Relaxed structures: Fm-3m NiO(100) on P42/mnm MgF2(100)

3 cells of NiO(100) on 4 of MgF2(100), with [01-1] along [001]; the film is strained by +4.1% and +3.3% in the plane and −1.7% along its normal. The learned potential PET-MAD placed the film on the substrate, for up to three pairs of terminations. DFT then relaxed up to 6 Å on each side of the interface, with the rest of the substrate held and the rest of the film rigid, and the same atoms of each slab alone.

The interface (64 F, 32 Mg, 54 Ni and 54 O atoms), relaxed in r2SCAN+rVV10:
204
Lattice="6.0533 0 0 0 9.1727 0 0 0 50.4" pbc="T T F"
F 3.026 1.638 7.013
F 6.052 1.638 7.013
F 3.026 6.224 7.013
F 6.052 6.224 7.013
Mg 1.513 2.237 7.995
Mg 4.539 2.237 7.995
Mg 1.513 6.823 7.995
Mg 4.539 6.823 7.995
F 0 3.308 8.842
F 3.026 3.308 8.842
F 0 7.894 8.842
F 3.026 7.894 8.842
F 1.513 0.953 9.455
F 4.539 0.953 9.455
F 1.513 5.539 9.455
F 4.539 5.539 9.455
Mg 3.026 0.003 10.333
Mg 6.052 0.003 10.333
Mg 3.026 4.589 10.333
Mg 6.052 4.589 10.333
F 1.513 3.659 11.221
F 4.54 3.659 11.221
F 1.513 8.246 11.221
F 4.54 8.246 11.221
F 0 1.375 11.742
F 3.027 1.375 11.742
F 0 5.961 11.742
F 3.027 5.961 11.742
Mg 1.513 2.293 12.642
Mg 4.54 2.293 12.642
Mg 1.513 6.88 12.642
Mg 4.54 6.88 12.642
F 0 3.198 13.547
F 3.027 3.198 13.547
F 0 7.784 13.547
F 3.027 7.784 13.547
F 1.513 0.905 14.031
F 4.54 0.905 14.031
F 1.513 5.491 14.031
F 4.54 5.491 14.031
Mg 0 0 14.936
Mg 3.027 0 14.936
Mg 0 4.586 14.936
Mg 3.027 4.586 14.936
F 1.513 3.682 15.84
F 4.54 3.682 15.84
F 1.513 8.268 15.84
F 4.54 8.268 15.84
F 0 1.388 16.324
F 3.027 1.388 16.324
F 0 5.975 16.324
F 3.027 5.975 16.324
Mg 1.513 2.293 17.229
Mg 4.54 2.293 17.229
Mg 1.513 6.88 17.229
Mg 4.54 6.88 17.229
F 0 3.198 18.134
F 3.027 3.198 18.134
F 0 7.784 18.134
F 3.027 7.784 18.134
F 1.513 0.905 18.617
F 4.54 0.905 18.617
F 1.513 5.491 18.617
F 4.54 5.491 18.617
Mg 0 0 19.522
Mg 3.027 0 19.522
Mg 0 4.586 19.522
Mg 3.027 4.586 19.522
F 1.514 3.647 20.43
F 4.54 3.647 20.43
F 1.514 8.285 20.451
F 4.54 8.285 20.451
F 0.001 6.012 20.86
F 3.027 6.012 20.86
F 0.001 1.322 21.025
F 3.027 1.322 21.025
Mg 1.515 2.326 21.862
Mg 4.541 2.326 21.862
Mg 1.514 6.865 21.856
Mg 4.541 6.865 21.856
F 0.001 3.013 22.841
F 3.028 3.013 22.841
F 0.001 7.726 22.817
F 3.028 7.726 22.817
F 1.515 5.271 23.007
F 4.542 5.27 23.006
Mg 0.003 4.596 24.2
Mg 3.029 4.597 24.2
F 1.517 0.292 24.643
F 4.543 0.292 24.644
Mg 0.003 8.232 24.818
Mg 3.03 8.232 24.818
F 1.516 3.701 24.95
F 4.543 3.701 24.95
F 1.517 6.849 24.9
F 4.544 6.85 24.901
O 0.005 8.252 26.84
O 3.032 8.252 26.84
Ni 1.52 0.66 26.912
Ni 4.547 0.66 26.912
O 0.008 5.16 26.876
O 3.035 5.16 26.876
Ni 1.522 6.632 26.945
Ni 4.549 6.631 26.946
O 0.009 2.09 26.991
O 3.036 2.09 26.991
Ni 1.52 3.592 26.955
Ni 4.547 3.592 26.955
O 1.515 0.547 28.944
O 4.541 0.547 28.944
Ni 0 5.149 28.936
Ni 3.027 5.149 28.936
O 1.513 6.692 28.94
O 4.54 6.692 28.94
Ni 0.004 8.223 28.918
Ni 3.03 8.223 28.918
Ni 0 2.094 28.968
Ni 3.027 2.094 28.968
O 1.514 3.642 28.968
O 4.541 3.642 28.968
Ni 1.51 0.563 30.98
Ni 4.537 0.563 30.98
O 3.023 2.093 30.99
O 6.05 2.093 30.99
Ni 1.51 3.631 30.988
Ni 4.537 3.631 30.988
O 3.024 5.163 30.979
O 6.051 5.163 30.979
Ni 1.511 6.687 30.976
Ni 4.538 6.687 30.976
O 3.024 8.211 30.971
O 6.051 8.211 30.971
O 1.504 0.57 33.012
O 4.53 0.57 33.012
Ni 3.017 2.098 33.012
Ni 6.044 2.098 33.012
O 1.504 3.627 33.012
O 4.53 3.627 33.012
Ni 3.017 5.156 33.012
Ni 6.044 5.156 33.012
O 1.504 6.685 33.012
O 4.53 6.685 33.012
Ni 3.017 8.213 33.012
Ni 6.044 8.213 33.012
Ni 1.498 0.57 35.052
Ni 4.525 0.57 35.052
O 3.012 2.098 35.052
O 6.038 2.098 35.052
Ni 1.498 3.627 35.052
Ni 4.525 3.627 35.052
O 3.012 5.156 35.052
O 6.038 5.156 35.052
Ni 1.498 6.685 35.052
Ni 4.525 6.685 35.052
O 3.012 8.213 35.052
O 6.038 8.213 35.052
O 1.493 0.57 37.092
O 4.52 0.57 37.092
Ni 3.006 2.098 37.092
Ni 6.033 2.098 37.092
O 1.493 3.627 37.092
O 4.52 3.627 37.092
Ni 3.006 5.156 37.092
Ni 6.033 5.156 37.092
O 1.493 6.685 37.092
O 4.52 6.685 37.092
Ni 3.006 8.213 37.092
Ni 6.033 8.213 37.092
O 3.006 2.098 39.147
O 6.032 2.098 39.146
O 3.006 5.156 39.147
O 6.032 5.156 39.146
O 3.006 8.213 39.147
O 6.032 8.213 39.146
Ni 1.492 0.57 39.161
Ni 4.518 0.57 39.161
Ni 1.492 3.627 39.161
Ni 4.518 3.627 39.161
Ni 1.492 6.685 39.161
Ni 4.518 6.685 39.161
O 1.491 0.569 41.209
O 4.517 0.569 41.211
Ni 3.003 2.098 41.229
Ni 6.03 2.098 41.228
O 1.491 3.627 41.209
O 4.517 3.627 41.211
Ni 3.003 5.156 41.229
Ni 6.03 5.156 41.228
O 1.491 6.684 41.209
O 4.517 6.684 41.211
Ni 3.003 8.214 41.229
Ni 6.03 8.213 41.228
Ni 1.49 0.57 43.284
Ni 4.517 0.57 43.285
O 3.004 2.098 43.308
O 6.03 2.098 43.306
Ni 1.49 3.627 43.284
Ni 4.517 3.627 43.285
O 3.004 5.156 43.308
O 6.03 5.156 43.306
Ni 1.49 6.685 43.284
Ni 4.517 6.685 43.285
O 3.004 8.213 43.308
O 6.03 8.213 43.306

The strained slab of Fm-3m NiO(100) alone (54 Ni and 54 O atoms), relaxed in r2SCAN+rVV10:
108
Lattice="6.0533 0 0 0 9.1727 0 0 0 30.24" pbc="T T F"
Ni 1.534 0.571 6.996
Ni 4.56 0.572 6.996
O 0.013 2.1 6.979
O 3.04 2.1 6.979
Ni 1.534 3.629 6.996
Ni 4.56 3.629 6.996
O 0.014 5.157 6.979
O 3.04 5.158 6.979
Ni 1.534 6.687 6.996
Ni 4.561 6.686 6.996
O 0.013 8.216 6.979
O 3.04 8.215 6.979
O 1.517 0.572 9.008
O 4.544 0.572 9.008
Ni 0.008 2.1 8.994
Ni 3.034 2.101 8.994
O 1.517 3.629 9.008
O 4.544 3.629 9.008
Ni 0.008 5.158 8.994
Ni 3.034 5.158 8.994
O 1.518 6.687 9.008
O 4.543 6.687 9.008
Ni 0.008 8.216 8.994
Ni 3.034 8.216 8.994
Ni 1.518 0.572 11.041
Ni 4.545 0.572 11.041
O 0.005 2.101 11.042
O 3.031 2.101 11.042
Ni 1.518 3.63 11.041
Ni 4.545 3.629 11.041
O 0.004 5.158 11.042
O 3.032 5.159 11.042
Ni 1.518 6.687 11.041
Ni 4.545 6.687 11.041
O 0.005 8.216 11.042
O 3.031 8.216 11.042
O 1.518 0.572 13.08
O 4.545 0.572 13.08
Ni 0.005 2.101 13.08
Ni 3.032 2.101 13.08
O 1.518 3.63 13.08
O 4.545 3.63 13.08
Ni 0.005 5.158 13.08
Ni 3.032 5.158 13.08
O 1.518 6.687 13.08
O 4.545 6.687 13.08
Ni 0.005 8.216 13.08
Ni 3.032 8.216 13.08
Ni 1.513 0.572 15.121
Ni 4.54 0.572 15.121
O 0 2.101 15.121
O 3.026 2.101 15.121
Ni 1.513 3.63 15.121
Ni 4.54 3.63 15.121
O 0 5.158 15.121
O 3.026 5.158 15.121
Ni 1.513 6.687 15.121
Ni 4.54 6.687 15.121
O 0 8.216 15.121
O 3.026 8.216 15.121
O 1.508 0.572 17.161
O 4.535 0.572 17.161
Ni 3.021 2.101 17.161
Ni 6.048 2.101 17.161
O 1.508 3.63 17.161
O 4.535 3.63 17.161
Ni 3.021 5.158 17.161
Ni 6.048 5.158 17.161
O 1.508 6.687 17.161
O 4.535 6.687 17.161
Ni 3.021 8.216 17.161
Ni 6.048 8.216 17.161
Ni 1.507 0.572 19.229
Ni 4.533 0.572 19.23
O 3.021 2.1 19.216
O 6.046 2.101 19.214
Ni 1.507 3.63 19.229
Ni 4.533 3.63 19.23
O 3.021 5.158 19.216
O 6.046 5.158 19.214
Ni 1.507 6.687 19.229
Ni 4.533 6.687 19.23
O 3.021 8.216 19.216
O 6.046 8.216 19.214
O 1.505 0.572 21.277
O 4.532 0.572 21.279
Ni 3.018 2.101 21.297
Ni 6.045 2.101 21.296
O 1.505 3.629 21.277
O 4.532 3.629 21.279
Ni 3.018 5.158 21.297
Ni 6.045 5.158 21.296
O 1.505 6.687 21.277
O 4.532 6.687 21.279
Ni 3.018 8.216 21.297
Ni 6.045 8.216 21.296
Ni 1.505 0.572 23.352
Ni 4.532 0.572 23.354
O 3.019 2.101 23.376
O 6.045 2.101 23.375
Ni 1.505 3.63 23.352
Ni 4.532 3.63 23.354
O 3.019 5.158 23.376
O 6.045 5.158 23.375
Ni 1.505 6.687 23.352
Ni 4.532 6.687 23.354
O 3.019 8.216 23.376
O 6.045 8.216 23.375
